Relaxed structures: amorphous Ta38Al36Ti26 oxide

A learned potential made each cell by melting and quenching, and DFT then relaxed it at 0 K.

A cell of the glass, with its volume free (Al12O66Ta12Ti9), relaxed in r2SCAN+rVV10:
99
Lattice="10.5805 0 0 0 10.5805 0 0 0 10.5805" pbc="T T T"
O 5.343 2.08 0.125
Ta 1.052 0.898 0.186
Ta 6.069 0.428 0.412
O 9.107 7.994 0.596
O 3.394 4.934 0.802
O 0.353 4.901 1.043
Ta 5.291 5.927 1.073
O 10.242 1.648 1.192
O 7.088 6.295 1.208
Al 8.533 1.957 1.292
O 2.407 1.965 1.483
Ta 2.012 3.866 1.592
O 1.717 10.243 1.65
O 4.779 10.313 1.623
O 8.35 3.634 1.691
O 7.371 0.772 1.902
Ti 8.15 7.622 2.063
O 6.883 8.884 2.398
O 4.784 7.335 2.5
Ta 9.606 4.508 2.735
Ta 3.213 0.651 2.833
O 5.458 4.9 2.865
Ti 0.536 9.225 2.891
O 4.678 1.953 3.016
O 9.524 6.387 2.986
O 0.716 3.647 3.131
Al 5.208 9.202 3.085
O 3.026 4.017 3.23
O 9.212 8.974 3.212
O 1.338 7.768 3.53
Ti 7.825 10.442 3.626
O 3.515 9.594 3.668
O 8.944 1.237 3.892
O 7.366 6.721 3.959
Ta 4.916 3.442 4.123
O 6.042 10.579 4.1
Ta 5.517 6.649 4.201
O 0.902 10.256 4.189
O 2.49 1.529 4.31
O 9.018 3.886 4.356
Al 1.904 3.383 4.652
O 5.514 8.401 4.83
Ti 9.181 7.156 4.858
Al 9.482 2.359 5.129
O 6.389 2.904 5.145
O 3.399 6.966 5.164
Ti 1.977 8.104 5.278
O 5.206 5.259 5.42
O 0.6 2.406 5.451
O 10.341 8.366 5.549
Al 1.379 0.723 5.633
O 3.624 3.466 5.557
O 1.726 4.951 5.569
O 7.834 10.102 5.634
Al 6.032 9.834 5.824
O 9.713 5.825 5.932
Al 3.473 5.312 6.049
O 8.005 7.655 6.256
O 2.393 9.679 6.295
O 10.461 0.208 6.505
O 4.856 0.348 6.677
O 8.675 2.488 6.734
Al 7.09 3.356 6.666
Ti 9.271 9.559 6.718
Al 0.616 5.491 6.845
O 1.469 7.112 6.935
O 2.389 1.394 7.065
O 7.4 4.998 7.14
O 5.972 8.794 7.34
Ta 8.351 6.467 7.691
O 3.762 5.816 7.767
Ta 3.489 10.453 7.811
O 1.035 4.023 7.893
O 6.659 2.654 8.224
O 9.513 8.285 8.247
O 8.579 0.009 8.334
Al 2.582 7.089 8.269
Ti 1.946 2.539 8.423
O 10.06 5.843 8.411
O 3.506 8.573 8.446
Ta 8.847 1.918 8.629
O 3.678 3.316 8.796
O 0.143 1.576 8.915
O 7.161 7.127 8.99
Ta 5.68 8.453 9.096
Al 5.41 3.14 9.337
O 2.542 0.761 9.425
Al 3.564 5.029 9.441
O 5 10.347 9.351
O 9.342 3.626 9.516
O 1.98 5.959 9.495
Ti 0.229 4.675 9.696
Ti 9.033 9.165 9.731
O 5.386 4.792 9.992
O 7.054 9.421 10.19
O 7.895 1.498 10.263
O 1.47 3.182 10.26
O 10.567 9.97 10.293
O 4.743 7.269 10.38

A cell of the glass, with its volume free (Al11O65Ta13Ti8), relaxed in r2SCAN+rVV10:
97
Lattice="10.6885 0 0 0 10.6885 0 0 0 10.6885" pbc="T T T"
Al 1.497 3.658 0.026
O 2.843 10.558 0.073
O 4.747 2.381 0.31
O 1.272 5.371 0.307
O 8.283 1.199 0.441
Ta 0.454 6.937 0.494
Al 9.329 2.587 0.715
Ta 5.554 6.185 0.744
O 0.38 2.537 0.844
Ta 3.697 9.221 1.151
O 7.345 5.5 1.325
O 1.898 8.121 1.352
Ti 6.77 0.441 1.489
O 2.495 3.46 1.584
O 4.621 7.5 1.661
O 5.113 10.303 1.713
O 5.094 4.553 1.935
Ta 4.197 2.81 2.118
O 8.718 3.362 2.128
O 6.287 2.09 2.274
O 10.464 6.748 2.332
Al 1.224 2.146 2.412
O 8.061 10.187 2.426
Ti 7.092 3.918 2.527
O 10.65 0.869 2.812
O 2.837 1.355 2.801
Al 1.925 8.15 3.108
O 3.272 9.227 3.139
Ta 9.659 10.166 3.462
O 0.462 8.921 3.659
O 0.979 3.089 3.913
O 1.772 6.591 3.93
O 4.405 2.923 4.02
O 8.852 8.071 4.075
O 5.993 8.742 4.076
O 7.045 4.272 4.234
Ta 10.366 6.947 4.206
Al 4.367 9.213 4.545
Ti 3.138 1.37 4.729
O 9.86 5.272 4.813
O 9.007 2.616 4.892
O 8.833 10.392 5.092
O 4.352 0.156 5.157
Ta 7.4 8.898 5.237
O 1.655 0.563 5.327
Ta 10.545 3.515 5.297
O 4.001 5.22 5.341
O 3.559 7.954 5.443
Al 4.861 3.653 5.63
Al 7.597 3.44 5.749
Ta 2.639 6.351 5.74
O 6.217 2.27 5.903
O 0.674 7.398 5.936
O 3.37 2.636 6.197
O 7.401 7.261 6.162
O 1.436 4.621 6.372
O 6.508 10.025 6.364
O 6.23 4.577 6.609
O 0.362 2.324 6.848
Al 1.007 0.621 6.938
O 8.847 3.773 7.064
Ti 6.051 0.943 7.193
Ti 6.577 6.188 7.35
O 0.031 9.932 7.357
Ta 2.248 3.338 7.696
O 2.484 6.855 7.684
Ta 0.809 8.237 7.708
O 3.772 4.472 7.91
O 2.424 9.406 7.923
O 9.732 7.559 7.962
O 7.59 1.066 8.068
O 2.234 1.275 8.099
O 5.303 7.335 8.067
O 5.2 2.267 8.344
Ti 9.75 2.983 8.43
O 4.994 10.366 8.404
O 7.526 9.093 8.534
O 7.815 6.021 8.658
O 0.651 3.779 8.936
Al 3.761 7.023 8.914
Ti 3.248 10.575 8.943
O 9.871 1.29 9.142
Ti 8.592 7.766 9.296
Al 5.862 8.912 9.297
Ta 8.409 0.032 9.532
Ta 4.745 3.588 9.495
O 1.035 7.806 9.596
O 2.804 3.179 9.658
O 8.934 3.679 10.041
O 6.302 4.57 10.003
O 4.112 8.529 9.959
O 4.123 5.778 10.152
O 9.399 9.226 10.227
Al 8.025 5.18 10.292
O 6.571 7.492 10.413
O 6.652 10.301 10.438
O 9.367 6.459 10.564

A cell of the glass, with its volume free (Al12O66Ta12Ti9), relaxed in r2SCAN+rVV10:
99
Lattice="10.8167 0 0 0 10.8167 0 0 0 10.8167" pbc="T T T"
O 6.838 5.479 0.186
O 7.328 9.566 0.33
O 1.862 3.898 0.665
Ti 5.585 10.348 0.659
O 4.142 4.638 0.817
O 2.514 6.765 0.958
Ti 0.542 7.649 1.218
Al 9.988 2.187 1.534
O 8.591 1.133 1.591
Ta 3.798 8.011 1.555
O 3.897 10.008 1.599
Ta 5.975 5.005 1.721
O 0.128 5.96 1.744
O 9.809 8.339 1.696
Ta 2.145 0.306 1.844
O 3.306 1.812 1.817
Ti 8.777 9.91 1.848
O 0.601 1.307 1.938
O 6.409 3.189 1.878
O 5.188 6.909 1.911
O 6.141 0.326 2.119
O 1.681 8.933 2.162
Ta 3.101 3.639 2.267
Al 7.132 1.71 2.407
O 9.671 3.539 2.583
O 7.484 8.739 2.762
O 7.289 5.668 2.911
Ti 10.646 4.868 3.127
O 1.611 4.207 3.195
O 4.492 4.654 3.312
O 9.571 10.326 3.386
O 3.65 8.176 3.587
O 2.069 0.043 3.814
Ta 7.702 7.274 3.813
O 9.445 6.198 3.953
Al 2.067 9.037 3.987
O 7.435 1.736 4.146
O 3.416 2.671 4.358
O 0.8 7.945 4.608
O 0.119 2.004 4.842
O 6.124 7.237 4.818
Al 4.428 4.003 4.972
Al 9.459 9.887 5.036
O 8.959 8.174 5.125
Ti 1.991 1.769 5.16
O 0.261 5.027 5.218
Ta 4.627 8.396 5.333
O 8.748 3.879 5.532
Ta 10.455 6.816 5.51
O 5.662 9.871 5.535
O 5.99 3.668 5.671
O 2.772 9.122 5.67
Ta 7.446 2.518 5.768
Ti 10.453 3.228 6.014
O 8.234 10.508 6.121
O 10.776 10.277 6.187
O 1.561 3.255 6.383
O 3.718 4.814 6.397
O 2.418 0.793 6.536
Al 1.676 10.043 6.694
O 4.454 7.473 6.917
O 9.121 1.97 7.038
Al 6.622 10.364 6.981
O 6.39 1.335 7.074
O 9.395 6.631 7.125
Al 2.044 4.772 7.155
O 1.099 6.412 7.34
Al 9.441 0.033 7.472
O 10.665 3.98 8.027
Al 4.557 4.658 8.015
O 5.352 9.604 8.1
O 1.659 9.285 8.256
O 9.881 9.258 8.386
O 7.742 10.425 8.516
O 5.281 3.211 8.622
O 5.659 5.891 8.59
O 2.901 4.552 8.745
Ta 10.102 5.809 8.661
O 10.456 0.923 8.775
Ta 4.999 7.904 8.779
Ti 6.107 1.725 8.924
O 8.513 4.676 8.938
Al 1.654 7.57 8.851
Ta 9.502 2.67 9.054
O 6.964 7.776 9.077
O 3.279 7.109 9.235
Al 7.299 5.981 9.429
O 7.76 2.187 9.513
Ta 8.438 9.008 9.641
Ti 0.479 10.141 9.697
O 0.882 5.956 9.753
O 9.068 6.99 9.805
O 5.282 0.771 10.233
O 0.785 8.312 10.301
Ti 2.546 5.18 10.532
O 10.171 2.849 10.726
O 4.803 8.547 10.699
O 9.719 10.068 10.786
O 1.729 10.791 10.78

A cell of the glass, with its volume free (Al11O65Ta13Ti8), relaxed in r2SCAN+rVV10:
97
Lattice="10.6824 0 0 0 10.6824 0 0 0 10.6824" pbc="T T T"
O 7.757 0.529 0
Al 3.62 5.169 0.259
Ta 0.631 1.022 0.426
O 1.918 10.312 0.395
O 1.854 5.406 0.462
O 4.451 6.699 0.495
O 6.881 5.296 0.883
O 1.678 2.386 1.023
O 0.607 7.804 1.025
O 7.77 2.668 1.141
O 4.311 9.041 1.244
O 4.111 3.947 1.338
Ta 0.233 5.766 1.278
Al 3.181 10.25 1.65
O 10.043 0.862 1.72
O 8.093 9.542 1.721
Ta 8.079 1.019 2.031
Al 3.069 2.791 1.99
O 9.023 6.304 2.063
Al 4.705 7.534 2.066
O 3.732 1.149 2.246
O 0.015 4.164 2.31
O 6.426 7.394 2.539
Ti 7.44 5.706 2.59
O 6.388 0.662 2.676
O 2.089 9.647 2.893
O 0.908 6.341 3.133
Ti 0.875 8.193 3.142
Ta 7.981 8.503 3.33
O 3.684 7.046 3.407
O 9.888 8.635 3.501
Al 4.972 0.978 3.556
O 2.436 3.317 3.558
O 8.722 1.317 3.844
O 7.153 4.306 3.775
Ta 0.628 4.42 4.114
O 4.287 10.185 4.244
O 7.975 6.83 4.359
O 5.11 2.502 4.452
O 0.621 0.156 4.574
O 7.4 9.508 4.713
Ta 2.491 10.292 4.834
O 0.123 2.847 4.912
O 1.582 8.344 4.898
O 4.587 4.899 5.094
O 9.92 5.264 5.138
Ti 3.54 6.451 5.102
Ti 10.006 1.179 5.152
O 2.135 5.022 5.18
O 2.858 1.41 5.318
Ta 3.349 3.295 5.327
Ta 6.455 3.823 5.464
O 4.88 7.476 5.939
Ta 8.786 6.452 6.089
O 8.003 3.186 6.332
O 6.767 5.493 6.338
O 9.044 0.012 6.41
O 10.136 7.676 6.371
O 2.852 9.557 6.608
Ti 7.445 9.65 6.686
O 5.037 3.127 6.828
O 2.485 6.873 6.807
Ti 1.281 8.112 6.797
O 7.441 7.815 6.9
Al 4.474 8.954 6.938
O 5.769 10.157 6.877
O 0.253 1.349 7.012
O 2.546 3.339 7.07
Al 5.954 6.841 7.351
O 9.007 5.548 7.846
Al 8.895 3.463 7.877
Al 1.236 2.459 8.02
O 0.049 3.834 8.11
O 0.679 9.495 8.094
Ta 9.843 0.235 8.271
O 4.855 7.968 8.331
O 8.559 1.753 8.504
Ta 4.143 2.967 8.547
O 8.233 9.771 8.492
Al 10.581 5.478 8.732
O 0.657 7.044 8.814
O 6.394 6.05 8.875
O 2.696 1.877 8.984
O 3.854 4.615 9.278
O 0.198 1.63 9.384
O 7.949 3.887 9.354
O 5.593 2.217 9.526
O 2.804 8.443 9.731
Ta 1.005 8.608 9.917
Ti 7.352 2.201 10.045
Ta 7.785 5.765 10.003
Al 4.55 8.186 10.112
O 8.514 7.526 10.167
O 10.198 10.016 10.154
O 6.194 8.906 10.279
O 9.885 5.326 10.363
Ti 7.857 9.26 10.372

A cell of the glass, with its volume free (Al12O66Ta12Ti9), relaxed in r2SCAN+rVV10:
99
Lattice="10.5956 0 0 0 10.5956 0 0 0 10.5956" pbc="T T T"
O 9.108 6.433 0.033
O 9.979 3.814 0.082
O 2.049 5.178 0.111
Ti 2.728 10.269 0.432
Ta 5.757 0.444 0.479
Ti 5.192 4.514 0.594
O 3.428 8.594 0.644
O 4.546 6.302 0.665
O 0.843 7.549 0.673
O 1.464 2.374 0.822
O 6.114 9.009 0.77
Ta 2.576 6.962 0.927
Al 0.858 4.111 1.111
O 9.37 9.123 1.285
O 3.951 3.588 1.405
O 3.78 0.807 1.517
O 1.392 10.116 1.52
Ta 9.759 7.107 1.611
O 6.375 4.185 1.991
O 6.35 1.092 2.198
O 10.589 5.432 2.162
O 8.007 6.969 2.514
Ta 2.985 2.308 2.56
O 1.871 3.934 2.684
O 2.526 6.81 2.744
Al 0.112 9.811 2.652
O 9.979 0.799 2.791
O 8.364 2.965 3.031
Ta 6.537 2.763 3.102
O 10.572 8.042 3.19
O 5.282 6.536 3.559
O 4.528 2.572 3.752
Ti 0.768 4.974 3.896
O 2.191 1.44 4.01
Ti 9.439 1.874 4.021
Ta 7.023 7.425 4.048
O 6.037 8.98 4.122
O 10.453 3.587 4.176
Ta 3.686 7.06 4.363
O 0.691 9.841 4.439
O 3.505 8.919 4.505
O 8.501 8.624 4.712
O 8.021 0.933 4.831
O 6.431 3.509 4.948
O 2.414 5.659 4.936
O 10.326 6.257 4.972
Ta 10.327 8.243 5.178
Al 1.339 0.635 5.311
O 5.096 0.656 5.498
O 7.108 6.269 5.563
Ti 4.969 9.467 5.641
O 10.544 1.661 5.678
Ta 4.907 2.528 5.895
O 3.311 3.398 6.08
O 4.348 7.115 6.151
Ti 8.152 10.339 6.195
O 8.855 4.111 6.315
Al 7.164 4.615 6.352
O 0.743 4.41 6.538
Al 2.417 4.836 6.484
O 1.197 8.011 6.487
O 6.775 8.987 6.628
O 9.926 9.735 6.592
Al 10.236 3.026 6.726
Al 9.921 5.592 6.662
O 2.004 0.196 6.908
O 9.23 7.283 6.895
O 5.952 3.601 7.185
O 4.118 9.389 7.302
Ti 7.534 7.419 7.506
O 7.964 0.811 7.571
O 4.588 1.729 7.796
Al 3.666 7.553 7.767
O 2.886 5.755 7.907
Ta 1.002 9.309 7.897
O 7.391 5.654 7.95
Al 3.575 0.293 8.176
O 10.059 2.343 8.324
O 9.924 5.279 8.425
Al 5.651 2.907 8.802
O 1.94 3.112 8.841
O 5.089 7.402 8.814
O 2.319 8.287 8.751
Al 8.518 1.614 9.049
O 10.218 9.01 9.13
O 7.594 3.157 9.198
Al 2.843 4.557 9.232
O 1.878 0.334 9.333
O 7.617 8.157 9.286
O 4.562 4.219 9.405
Ti 0.824 1.986 9.693
Ta 8.67 4.816 9.655
O 4.363 10.545 9.778
O 7.407 0.347 10.059
O 9.77 0.769 10.119
Ti 8.933 9.707 10.223
Ta 6.073 7.413 10.344
O 5.641 2.219 10.445
O 6.835 5.61 10.463
